Relaxed structures from a DFT study of the Σ9 (111)/(-1-15)[1-10] asymmetric tilt grain boundary in fcc Rh

They can include metastable forms and reference structures, such as a clean host or a free molecule. Learned potentials proposed many of the starting structures, and made any amorphous part.

One form of the boundary (Rh36), relaxed in r2SCAN:
{"group": "C2/m", "cell": {"a": 13.964, "b": 2.687, "c": 27.636, "beta": 104.29}, "sites": [["Rh", "4i", 0.0063, 0, 0.4339], ["Rh", "4i", 0.0104, 0, 0.2915], ["Rh", "4i", 0.0463, 0.5, 0.2103], ["Rh", "4i", 0.0591, 0, 0.1244], ["Rh", "4i", 0.0746, 0.5, 0.0416], ["Rh", "4i", 0.0862, 0.5, 0.6471], ["Rh", "4i", 0.0914, 0, 0.96], ["Rh", "4i", 0.1015, 0.5, 0.5154], ["Rh", "4i", 0.1062, 0.5, 0.3765], ["Rh", "4i", 0.1064, 0.5, 0.8782], ["Rh", "4i", 0.1197, 0, 0.7983], ["Rh", "4i", 0.1864, 0, 0.7227], ["Rh", "4i", 0.1966, 0, 0.597], ["Rh", "4i", 0.202, 0, 0.4588], ["Rh", "4i", 0.2021, 0, 0.3201], ["Rh", "4i", 0.2074, 0, 0.2031], ["Rh", "4i", 0.226, 0.5, 0.1224], ["Rh", "4i", 0.2421, 0, 0.0413]]}

One form of the boundary (Rh42), relaxed in r2SCAN:
{"group": "C2/m", "cell": {"a": 13.964, "b": 2.687, "c": 31.177, "beta": 94.53}, "sites": [["Rh", "4i", 0.0006, 0.5, 0.8811], ["Rh", "4i", 0.0181, 0, 0.6056], ["Rh", "4i", 0.0246, 0.5, 0.3234], ["Rh", "4i", 0.0502, 0.5, 0.4649], ["Rh", "4i", 0.0522, 0, 0.0538], ["Rh", "4i", 0.0595, 0, 0.8164], ["Rh", "4i", 0.0673, 0, 0.2536], ["Rh", "4i", 0.0939, 0.5, 0.9841], ["Rh", "4i", 0.1004, 0.5, 0.7465], ["Rh", "4i", 0.112, 0.5, 0.1847], ["Rh", "4i", 0.1167, 0, 0.5349], ["Rh", "4i", 0.1416, 0, 0.676], ["Rh", "4i", 0.1435, 0, 0.9124], ["Rh", "4i", 0.1488, 0.5, 0.3936], ["Rh", "4i", 0.1829, 0.5, 0.1077], ["Rh", "4i", 0.1848, 0.5, 0.6057], ["Rh", "4i", 0.1922, 0, 0.3224], ["Rh", "4i", 0.2167, 0, 0.4648], ["Rh", "4i", 0.2248, 0.5, 0.8223], ["Rh", "4i", 0.2286, 0, 0.0355], ["Rh", "4i", 0.2359, 0.5, 0.2519]]}

One form of the boundary (Rh41), relaxed in r2SCAN:
41
Lattice="2.6874 0 0 1.3437 6.9822 -0.0008 1.3437 2.1919 30.4546" pbc="T T T"
Rh 1.344 0 0
Rh 2.687 2.326 0.003
Rh 1.344 4.653 -0.003
Rh 1.344 1.553 2.204
Rh 2.687 3.885 2.185
Rh 1.344 6.199 2.194
Rh 2.687 0.773 4.373
Rh 1.344 3.114 4.369
Rh 2.687 5.412 4.419
Rh 2.687 2.381 6.509
Rh 2.687 6.942 6.527
Rh 1.344 4.643 6.722
Rh 2.687 0.916 8.523
Rh 2.687 3.581 8.902
Rh 2.687 6.064 9.693
Rh 1.344 1.798 10.548
Rh 1.344 4.325 11.18
Rh 4.031 6.907 11.912
Rh 2.687 2.533 12.715
Rh 2.687 5.101 13.379
Rh 2.687 7.683 14.113
Rh 1.344 3.296 14.888
Rh 4.031 5.874 15.567
Rh 2.687 1.488 16.342
Rh 2.687 4.069 17.075
Rh 2.687 6.637 17.74
Rh 1.344 2.264 18.543
Rh 4.031 4.846 19.275
Rh 4.031 7.373 19.907
Rh 2.687 3.106 20.762
Rh 2.687 5.589 21.553
Rh 2.687 8.255 21.932
Rh 4.031 4.528 23.733
Rh 2.687 2.229 23.928
Rh 2.687 6.789 23.946
Rh 2.687 3.759 26.036
Rh 4.031 6.057 26.086
Rh 2.687 8.398 26.082
Rh 4.031 2.972 28.26
Rh 2.687 5.285 28.27
Rh 4.031 7.618 28.251
